Relaxed structures: C2/m Ni3Sn4(20-1) on P63/mmc ScAl3C3(0001)

3 cells of Ni3Sn4(20-1) on 8 of ScAl3C3(0001), with [1-32] along [41-50]; the film is strained by −2.8% and −4.5% in the plane and +3.2% along its normal. The learned potential PET-MAD placed the film on the substrate, for up to three pairs of terminations. DFT then relaxed up to 6 Å on each side of the interface, with the rest of the substrate held and the rest of the film rigid, and the same atoms of each slab alone.

The strained slab of C2/m Ni3Sn4(20-1) alone (27 Ni and 36 Sn atoms), relaxed in r2SCAN+rVV10:
63
Lattice="-8.3562 2.8947 0 -1.6712 -8.684 0 0 0 25.6" pbc="T T F"
Sn -3.096 -6.063 6.626
Sn -8.11 -1.238 6.627
Sn -4.768 0.691 6.627
Sn -8.527 -4.373 6.717
Sn -5.186 -2.444 6.717
Sn -1.843 -0.514 6.717
Sn -5.833 -5.182 8.179
Sn -2.49 -3.252 8.179
Sn -7.504 1.572 8.18
Ni -2.106 -7.778 8.516
Ni -7.119 -2.954 8.517
Ni -3.777 -1.024 8.517
Ni -3.464 -5.425 9.087
Ni -8.478 -0.601 9.087
Ni -5.135 1.329 9.087
Sn -4.388 -7.685 9.648
Ni -8.098 -5.119 9.552
Ni -4.755 -3.189 9.551
Sn -9.402 -2.861 9.648
Ni -1.413 -1.259 9.552
Sn -6.059 -0.931 9.649
Sn -1.676 -8.523 11.198
Sn -6.69 -3.698 11.197
Sn -3.347 -1.769 11.197
Sn -7.201 -6.675 11.459
Sn -3.859 -4.745 11.459
Sn -8.873 0.079 11.459
Sn -4.47 -7.535 12.789
Sn -1.127 -5.606 12.789
Sn -6.141 -0.781 12.789
Ni -5.79 -5.266 13.112
Ni -2.447 -3.336 13.112
Ni -7.461 1.488 13.112
Ni -2.085 -7.807 13.592
Ni -7.099 -2.982 13.592
Ni -3.757 -1.053 13.592
Ni -3.397 -5.524 14.074
Ni -8.411 -0.699 14.074
Ni -5.069 1.23 14.074
Sn -8.055 -5.191 14.445
Sn -4.713 -3.261 14.445
Sn -1.37 -1.332 14.445
Sn -5.336 -6.028 15.759
Sn -1.994 -4.098 15.759
Sn -7.007 0.726 15.759
Sn -2.489 -7.102 15.935
Sn -7.503 -2.278 15.935
Sn -4.16 -0.348 15.935
Ni -4.434 -7.593 17.584
Ni -1.092 -5.663 17.584
Sn -8.092 -5.117 17.575
Sn -4.749 -3.187 17.575
Sn -1.407 -1.257 17.575
Ni -6.106 -0.839 17.584
Ni -5.688 -5.422 18.177
Ni -2.345 -3.492 18.177
Ni -7.359 1.332 18.177
Ni -2.058 -7.848 18.317
Ni -7.071 -3.024 18.317
Ni -3.729 -1.094 18.317
Sn -3.282 -5.731 18.953
Sn -8.296 -0.907 18.953
Sn -4.953 1.023 18.953
